Relaxed crystal structures

LaRh (Cmcm), relaxed in r2SCAN:
{"group": "Cmcm", "cell": {"a": 3.968, "b": 11.503, "c": 4.136}, "sites": [["La", "4c", 0, 0.1384, 0.25], ["Rh", "4c", 0, 0.4118, 0.25]]}

LaRh (P63/mmc), relaxed in r2SCAN:
{"group": "P6_3/mmc", "cell": {"a": 4.404, "c": 5.895}, "sites": [["Rh", "2a", 0, 0, 0], ["La", "2c", "1/3", "2/3", 0.25]]}

LaRh (Cmcm), relaxed in PBEsol:
{"group": "Cmcm", "cell": {"a": 3.929, "b": 11.21, "c": 4.107}, "sites": [["La", "4c", 0, 0.1388, 0.25], ["Rh", "4c", 0, 0.4111, 0.25]]}

LaRh (P63/mmc), relaxed in PBEsol:
{"group": "P6_3/mmc", "cell": {"a": 4.362, "c": 5.791}, "sites": [["Rh", "2a", 0, 0, 0], ["La", "2c", "1/3", "2/3", 0.25]]}

ThRh (Cmcm), relaxed in r2SCAN:
{"group": "Cmcm", "cell": {"a": 3.89, "b": 11.584, "c": 4.125}, "sites": [["Th", "4c", 0, 0.1355, 0.25], ["Rh", "4c", 0, 0.4015, 0.25]]}

BaRh (Cmcm), relaxed in r2SCAN:
{"group": "Cmcm", "cell": {"a": 4.876, "b": 10.728, "c": 4.659}, "sites": [["Ba", "4c", 0, 0.146, 0.25], ["Rh", "4c", 0, 0.4655, 0.25]]}

BaRh (P63/mmc), relaxed in r2SCAN:
{"group": "P6_3/mmc", "cell": {"a": 5.312, "c": 4.907}, "sites": [["Rh", "2a", 0, 0, 0], ["Ba", "2c", "1/3", "2/3", 0.25]]}

SrRh (P63/mmc), relaxed in r2SCAN:
{"group": "P6_3/mmc", "cell": {"a": 5.107, "c": 4.838}, "sites": [["Rh", "2a", 0, 0, 0], ["Sr", "2c", "1/3", "2/3", 0.25]]}

BaRh (Pnma), relaxed in r2SCAN:
{"group": "Pnma", "cell": {"a": 8.88, "b": 4.667, "c": 5.815}, "sites": [["Ba", "4c", 0.1772, 0.25, 0.0701], ["Rh", "4c", 0.0186, 0.25, 0.5549]]}

RaRh (P63/mmc), relaxed in r2SCAN:
{"group": "P6_3/mmc", "cell": {"a": 5.5, "c": 4.91}, "sites": [["Rh", "2a", 0, 0, 0], ["Ra", "2c", "1/3", "2/3", 0.25]]}
